Relaxed surfaces of Sc4TiN5 (I4/mmm)

Miller indices refer to the conventional cell with roughly a = 3.2 Å, c = 22.3 Å. A slab's termination, or an adsorbate's site, needn't be the most stable one. Unless it was free, the lattice is the bulk crystal's, which may come from another functional.

A (001) slab with N added as an adsorbate (N21Sc16Ti4), relaxed in RPBE with the first 24 atoms held:
41
Lattice="6.3506 0 0 0 6.3506 0 0 0 23.8244" pbc="T T F"
N 0 0 6.256
N 3.175 0 6.256
Sc 1.588 1.588 6.263
Sc 4.763 1.588 6.263
N 0 3.175 6.256
N 3.175 3.175 6.256
Sc 1.588 4.763 6.263
Sc 4.763 4.763 6.263
Ti 0 0 8.395
Ti 3.175 0 8.395
N 1.588 1.588 8.369
N 4.763 1.588 8.369
Ti 0 3.175 8.395
Ti 3.175 3.175 8.395
N 1.588 4.763 8.369
N 4.763 4.763 8.369
N 0 0 10.516
N 3.175 0 10.516
N 0 3.175 10.516
N 3.175 3.175 10.516
Sc 1.588 1.588 10.574
Sc 4.763 1.588 10.574
Sc 1.588 4.763 10.574
Sc 4.763 4.763 10.574
Sc 0 0 12.823
N 1.6 1.6 12.814
N 4.75 1.6 12.814
N 1.6 4.75 12.814
N 4.75 4.75 12.814
Sc 3.175 0 12.893
Sc 0 3.175 12.893
Sc 3.175 3.175 12.898
N 0 0 14.829
N 3.175 0 15.077
Sc 1.587 1.587 15.146
Sc 4.764 1.587 15.146
N 0 3.175 15.077
N 3.175 3.175 15.141
Sc 1.587 4.764 15.146
Sc 4.764 4.764 15.146
N 0 0 16.192

A (110) slab with N added as an adsorbate (N41Sc32Ti8), relaxed in RPBE with the first 40 atoms held:
81
Lattice="8.9811 0 0 -2.2453 11.1944 0 0 0 21.6358" pbc="T T F"
N 0 2.08 6.215
N 4.491 2.08 6.215
Sc 0 4.476 6.219
N 2.245 4.463 6.175
Sc 4.491 4.476 6.219
N 6.736 4.463 6.175
N 0 6.732 6.175
Sc 2.245 6.719 6.219
N 4.491 6.732 6.175
Sc 6.736 6.719 6.219
N 2.245 9.114 6.215
N 6.736 9.114 6.215
Sc 2.245 2.17 6.254
Sc 6.736 2.17 6.254
Sc 0 9.024 6.254
Sc 4.491 9.024 6.254
N 2.245 0 6.354
N 6.736 0 6.354
Ti 0 0 6.482
Ti 4.491 0 6.482
N 2.245 2.178 8.431
N 6.736 2.178 8.431
N 0 4.469 8.406
Sc 2.245 4.472 8.423
N 4.491 4.469 8.406
Sc 6.736 4.472 8.423
Sc 0 6.723 8.423
N 2.245 6.725 8.406
Sc 4.491 6.723 8.423
N 6.736 6.725 8.406
N 0 9.017 8.431
N 4.491 9.017 8.431
N 0 0 8.46
Ti 2.245 0 8.495
N 4.491 0 8.46
Ti 6.736 0 8.495
Sc 0 2.23 8.465
Sc 4.491 2.23 8.465
Sc 2.245 8.965 8.465
Sc 6.736 8.965 8.465
Ti 4.477 0.007 10.629
Ti 0.011 0.017 10.662
N 2.243 0 10.658
N -0.006 2.166 10.692
Sc 2.242 2.218 10.695
N 4.502 2.172 10.702
Sc 6.741 2.23 10.682
Sc 0 4.461 10.72
N 2.244 4.484 10.729
Sc 4.492 4.466 10.715
N 6.738 4.468 10.735
N -0.003 6.73 10.728
Sc 2.242 6.731 10.697
N 4.492 6.724 10.725
Sc 6.738 6.72 10.706
Sc -0.005 8.985 10.681
N 2.244 9.02 10.7
Sc 4.487 8.962 10.657
N 6.738 9.017 10.7
N 4.487 11.191 10.669
Ti 4.53 11.182 12.64
N 6.607 11.174 12.727
N 2.25 2.182 12.773
Ti 0.081 11.187 12.791
N 2.205 11.186 12.763
N 6.726 2.09 12.935
Sc 4.522 2.169 12.932
Sc 2.243 4.546 12.91
Sc 6.74 4.474 12.92
Sc -0.012 6.726 12.912
N 2.242 6.742 12.949
Sc 4.501 6.721 12.907
Sc 2.257 9.014 12.877
Sc 6.723 9.016 12.877
N -0.002 9.12 12.938
N 4.484 9.105 12.91
Sc 0.017 2.15 12.979
N -0.001 4.475 12.965
N 4.493 4.473 12.965
N 6.734 6.744 12.951
N 2.068 1.572 14.027

A (110) slab with N added as an adsorbate (N41Sc32Ti8), relaxed in RPBE with the first 40 atoms held:
81
Lattice="8.9811 0 0 -2.2453 11.1944 0 0 0 21.6358" pbc="T T F"
N 0 2.08 6.215
N 4.491 2.08 6.215
Sc 0 4.476 6.219
N 2.245 4.463 6.175
Sc 4.491 4.476 6.219
N 6.736 4.463 6.175
N 0 6.732 6.175
Sc 2.245 6.719 6.219
N 4.491 6.732 6.175
Sc 6.736 6.719 6.219
N 2.245 9.114 6.215
N 6.736 9.114 6.215
Sc 2.245 2.17 6.254
Sc 6.736 2.17 6.254
Sc 0 9.024 6.254
Sc 4.491 9.024 6.254
N 2.245 0 6.354
N 6.736 0 6.354
Ti 0 0 6.482
Ti 4.491 0 6.482
N 2.245 2.178 8.431
N 6.736 2.178 8.431
N 0 4.469 8.406
Sc 2.245 4.472 8.423
N 4.491 4.469 8.406
Sc 6.736 4.472 8.423
Sc 0 6.723 8.423
N 2.245 6.725 8.406
Sc 4.491 6.723 8.423
N 6.736 6.725 8.406
N 0 9.017 8.431
N 4.491 9.017 8.431
N 0 0 8.46
Ti 2.245 0 8.495
N 4.491 0 8.46
Ti 6.736 0 8.495
Sc 0 2.23 8.465
Sc 4.491 2.23 8.465
Sc 2.245 8.965 8.465
Sc 6.736 8.965 8.465
Ti -2.242 11.189 10.631
N 2.239 -0.001 10.674
N 0.001 2.177 10.706
N 4.489 2.17 10.705
Sc 6.735 2.237 10.669
Sc 2.246 2.252 10.68
Sc 0.01 4.49 10.723
N 2.246 4.453 10.699
Sc 4.48 4.492 10.725
N 6.735 4.466 10.731
N -0.02 6.728 10.702
Sc 2.245 6.719 10.691
N 4.51 6.727 10.701
Sc 6.736 6.722 10.726
Sc 0.006 8.944 10.682
Sc 4.485 8.944 10.681
N 2.244 9.049 10.684
N 6.736 9.019 10.707
Ti 2.244 11.173 10.66
N 4.494 11.19 10.674
Ti 4.507 11.192 12.649
Ti 2.222 0 12.653
N 2.245 6.746 12.694
N 0.002 0.001 12.779
N 2.248 11.187 12.766
N 2.243 2.082 12.923
N 6.736 2.08 12.914
Sc -0.002 2.177 12.88
Sc 4.491 2.168 12.881
N -0.004 4.461 12.95
N 4.495 4.455 12.947
Sc 6.735 4.47 12.916
Sc 6.736 9.024 12.886
N -0.005 9.124 12.916
N 4.495 9.12 12.914
Sc 2.246 4.497 12.997
Sc -0.004 6.712 12.986
Sc 4.493 6.715 12.987
N 6.735 6.73 12.983
Sc 2.245 9.02 12.952
N 2.251 6.723 14.062
